Relaxed structures from a DFT study of a free-standing 0.57 nm diameter [100] nanowire of RuSi (Pm-3m); 6 atoms per repeat

They can include metastable forms, forms that only their symmetry keeps from distorting, and reference structures, such as a clean host or a free molecule. Many lattices were held, and may come from another functional.

A wire (3 Ru and 3 Si atoms), relaxed in PBEsol:
6
Lattice="2.9158 0 0 0 15.6 0 0 -7.8 13.51" pbc="T F F"
Si 1.458 4.61 4.783
Ru 0 3.113 5.968
Ru 0 5.903 6.096
Si 1.458 1.928 7.465
Si 1.458 4.605 7.46
Ru 0 3.241 8.758

A wire (3 Ru and 3 Si atoms), relaxed in r2SCAN:
6
Lattice="2.9158 0 0 0 15.6 0 0 -7.8 13.51" pbc="T F F"
Si 1.458 4.619 4.787
Ru 0 3.108 5.963
Ru 0 5.91 6.098
Si 1.458 4.587 7.442
Si 1.458 1.933 7.475
Ru 0 3.243 8.765
